Computed properties of SrMg2As2O8 (P-3)

SrMg2As2O8 was derived from SrMg2P2O8 (P-3; itself a constructed crystal) by replacing P by As.

How was it computed?
r2SCAN: meta-GGA DFT (VASP), gave the structure
HSE06: hybrid DFT (VASP), relaxed for itself
PBEsol: plane-wave DFT (VASP), relaxed for itself

Computing times, on virtual CPUs of a shared AMD EPYC server
Method | k-points | One run
r2SCAN (VASP) | 6×6×3 | 4.4 min on 1 CPU
PBEsol (VASP) | 6×6×3 | 91 s on 1 CPU
mBJ (VASP) | 6×6×3 | 11 min on 1 CPU
DSH (VASP) | 3×3×2 | 3.3 min on 8 CPUs
HSE06 (VASP) | 3×3×2 | 2.9 min on 16 CPUs
One run is the wall time to compute the 13-atom cell from scratch, at fixed geometry with those k-points, plus any analysis of its bands, orbitals and charges, which differs between methods. One run of DSH (VASP) leaves out the run for its permittivity. Semilocal runs correct the energies, forces and stresses of HSE06 (VASP) for a coarse k-mesh, and a single run's time leaves them out.

The HSE06 k-mesh is coarse, which can put its gap about 0.05 eV off.

What does the calculation predict?
Property | r2SCAN | HSE06 | PBEsol
Band gap (eV) | 4.38 | 5.60 | 3.58
Formation energy (eV/atom) | −2.331 | −2.225 | −2.161
Volume per atom (Å³) | 15.65 | 15.73 | 15.71
Mean static permittivity | n/a | n/a | 9.0
Bulk modulus (GPa) | 77 | n/a | 74

In r2SCAN the gap is indirect; the valence edge is mainly O p; the conduction edge is mainly O s, O p and As s. The hybrid DSH in the program VASP disagrees on the band gap, giving 8.11 eV. TASK in the program GPAW has no result, as it didn't converge within the allowed steps.

What is known of its stability?
At 0 K, PBEsol finds no imaginary vibration at the zone centre.

Where are the atoms?
The crystal is trigonal (P-3). Its primitive cell in POSCAR format:
SrMg2As2O8
1.0
5.435 0 0
-2.7175 4.7069 0
0 0 7.9543
O Mg As Sr
8 2 2 1
Direct
0.3333 0.6667 0.5266
0.6667 0.3333 0.4734
0.0226 0.3941 0.8105
0.9774 0.6059 0.1895
0.6059 0.6285 0.8105
0.3941 0.3715 0.1895
0.3715 0.9774 0.8105
0.6285 0.0226 0.1895
0.3333 0.6667 0.2903
0.6667 0.3333 0.7097
0.3333 0.6667 0.7348
0.6667 0.3333 0.2652
0 0 0